Relaxed structures from a DFT study of Sc on Ga's site at the antiphase boundary on (110) in GaAs (F-43m); after sliding sideways from the ideal structure

They can include metastable forms, forms that only their symmetry keeps from distorting, and reference structures, such as a clean host or a free molecule. Many lattices were held, and may come from another functional. Learned potentials proposed many of the starting structures, and made any amorphous part.

A periodic cell with the fault and a point defect at one site (108 As, 107 Ga and 1 Sc atoms), relaxed in r2SCAN:
216
Lattice="0 11.3437 0 -12.0318 0 0 0 0 36.1827" pbc="T T T"
As -8.022 4.413 0.948
As -4.011 4.413 0.948
As 0 4.413 0.945
As -8.021 10.085 0.948
As -4.011 10.085 0.948
As 0 10.086 0.948
Ga -10.027 2.997 0.96
Ga -6.016 2.997 0.961
Ga -2.006 2.997 0.96
Ga -10.027 8.669 0.96
Ga -6.016 8.668 0.961
Ga -2.006 8.669 0.96
Ga -8.021 0.16 2.944
Ga -4.011 0.16 2.944
Ga 0 0.16 2.945
Ga -8.022 5.831 2.945
Ga -4.01 5.832 2.945
Ga 0 5.832 2.94
As -10.027 1.577 2.971
As -6.016 1.577 2.972
As -2.006 1.577 2.971
As -10.027 7.249 2.971
As -6.016 7.248 2.972
As -2.006 7.249 2.971
As -8.022 4.428 4.947
As -4.011 4.428 4.946
As 0 4.427 4.937
As -8.021 10.1 4.944
As -4.012 10.1 4.944
As 0 10.1 4.945
Ga -10.026 3.018 4.97
Ga -6.016 3.018 4.971
Ga -2.006 3.018 4.97
Ga -10.026 8.691 4.969
Ga -6.016 8.689 4.97
Ga -2.006 8.691 4.969
As -10.026 1.494 6.934
As -6.016 1.498 6.936
As -2.006 1.495 6.934
As -10.027 7.172 6.934
As -6.016 7.169 6.936
As -2.005 7.172 6.934
Ga -8.02 0.041 7.04
Ga -4.012 0.041 7.04
Ga 0 0.04 7.043
Ga -8.023 5.716 7.042
Ga -4.009 5.716 7.042
Ga 0 5.715 7.029
Ga -8.025 4.214 8.931
Ga -4.007 4.214 8.931
Ga 0 4.208 8.91
Ga -8.019 9.885 8.931
Ga -4.013 9.884 8.931
Ga 0 9.885 8.935
As -10.028 2.755 9.035
As -6.016 2.765 9.034
As -2.005 2.755 9.035
As -10.026 8.43 9.038
As -6.016 8.426 9.04
As -2.007 8.43 9.038
Ga -10.026 1.239 11.007
Ga -6.016 1.249 11.001
Ga -2.006 1.239 11.007
As -8.024 5.49 11.032
As -4.008 5.49 11.032
As 0 5.495 10.997
Ga -10.026 6.906 11.002
Ga -6.016 6.895 11
Ga -2.007 6.906 11.002
As -8.016 11.178 11.023
As -4.017 11.178 11.023
As 0 11.173 11.031
As -10.028 2.673 13.012
As -6.016 2.676 13.012
As -2.005 2.673 13.012
Ga -8.023 4.092 13.039
Ga -4.01 4.092 13.04
Ga 0 4.102 12.998
As -6.017 8.328 12.998
As -10.013 8.371 12.985
As -2.02 8.371 12.986
Ga -8.001 9.764 13.013
Ga -4.032 9.764 13.013
Ga 0 9.769 13.033
As 0 5.598 14.928
Ga -10.001 1.221 15.008
Ga -2.033 1.221 15.008
Ga -6.016 1.256 15.025
As -8.026 5.51 15.039
As -4.007 5.51 15.039
Ga -6.016 6.921 15.025
Ga -10.008 6.966 14.997
Ga -2.024 6.965 14.997
As -8.002 11.156 15.023
As -4.031 11.155 15.022
As -0.001 11.178 15.037
As -9.929 2.585 17.042
As -2.103 2.585 17.042
As -6.016 2.673 17.042
Ga -8.004 4.086 17.042
Ga -4.029 4.086 17.042
Sc 0 4.098 17.04
As -10.025 8.347 17.042
As -6.016 8.336 17.041
As -2.007 8.347 17.042
Ga -8.018 9.759 17.042
Ga -4.014 9.76 17.042
Ga 0 9.764 17.042
As -8.025 5.511 19.044
As -4.007 5.511 19.044
As 0 11.178 19.047
Ga -10 1.221 19.076
Ga -2.032 1.221 19.075
Ga -6.016 1.257 19.059
Ga -6.016 6.922 19.058
Ga -10.009 6.966 19.087
Ga -2.023 6.966 19.087
As -8.001 11.156 19.061
As -4.03 11.156 19.062
As 0 5.597 19.155
Ga -8.022 4.093 21.044
Ga -4.009 4.093 21.044
As -10.027 2.674 21.072
As -6.016 2.677 21.072
As -2.005 2.674 21.071
Ga 0 4.101 21.087
As -6.016 8.328 21.085
As -10.013 8.371 21.098
As -2.019 8.371 21.098
Ga -8.001 9.764 21.07
Ga -4.031 9.764 21.071
Ga 0 9.77 21.051
Ga -10.026 1.24 23.077
Ga -6.016 1.248 23.082
Ga -2.006 1.24 23.076
As -8.024 5.49 23.052
As -4.008 5.49 23.052
As 0 5.496 23.086
Ga -10.025 6.906 23.082
Ga -6.016 6.895 23.084
Ga -2.007 6.906 23.081
As -8.015 11.178 23.061
As -4.016 11.178 23.061
As 0 11.174 23.053
As -10.027 2.757 25.048
As -6.016 2.764 25.049
As -2.004 2.756 25.048
As -10.025 8.43 25.046
As -6.016 8.426 25.044
As -2.006 8.43 25.045
Ga 0 9.885 25.149
Ga -8.024 4.214 25.153
Ga -4.007 4.214 25.153
Ga 0 4.21 25.173
Ga -8.019 9.885 25.153
Ga -4.013 9.885 25.153
Ga -8.02 0.042 27.043
Ga -4.011 0.042 27.043
Ga 0 0.041 27.04
Ga -8.022 5.716 27.041
Ga -4.009 5.716 27.041
As -10.026 1.496 27.149
As -6.015 1.499 27.148
As -2.005 1.496 27.149
Ga 0 5.716 27.054
As -10.026 7.172 27.15
As -6.016 7.17 27.148
As -2.005 7.172 27.149
Ga -10.026 3.019 29.114
Ga -6.016 3.019 29.114
Ga -2.006 3.019 29.114
As -8.021 4.43 29.137
As -4.01 4.43 29.137
As 0 4.428 29.145
Ga -10.026 8.692 29.115
Ga -6.016 8.69 29.114
Ga -2.005 8.692 29.115
As -8.02 10.102 29.139
As -4.011 10.101 29.139
As 0 10.102 29.138
Ga -8.021 0.161 31.14
Ga -4.011 0.161 31.14
Ga 0 0.162 31.138
As -10.026 1.578 31.113
As -6.016 1.578 31.112
As -2.006 1.578 31.113
Ga -8.022 5.832 31.139
Ga -4.01 5.833 31.139
Ga 0 5.833 31.143
As -10.027 7.25 31.112
As -6.016 7.249 31.112
As -2.005 7.25 31.112
Ga -10.026 2.998 33.124
Ga -6.016 2.997 33.124
Ga -2.006 2.998 33.124
As -8.021 4.414 33.136
As -4.011 4.414 33.136
As 0 4.414 33.137
Ga -10.026 8.67 33.123
Ga -6.016 8.668 33.124
Ga -2.006 8.67 33.123
As -8.021 10.086 33.136
As -4.012 10.086 33.136
As 0 10.086 33.135
Ga -8.021 0.161 35.133
Ga -4.011 0.161 35.133
Ga 0 0.161 35.133
As -10.026 1.578 35.133
As -6.016 1.579 35.134
As -2.006 1.578 35.133
Ga -8.022 5.833 35.133
Ga -4.011 5.833 35.133
Ga 0 5.834 35.133
As -6.016 7.25 35.134
As -10.027 7.251 35.133
As -2.006 7.251 35.133
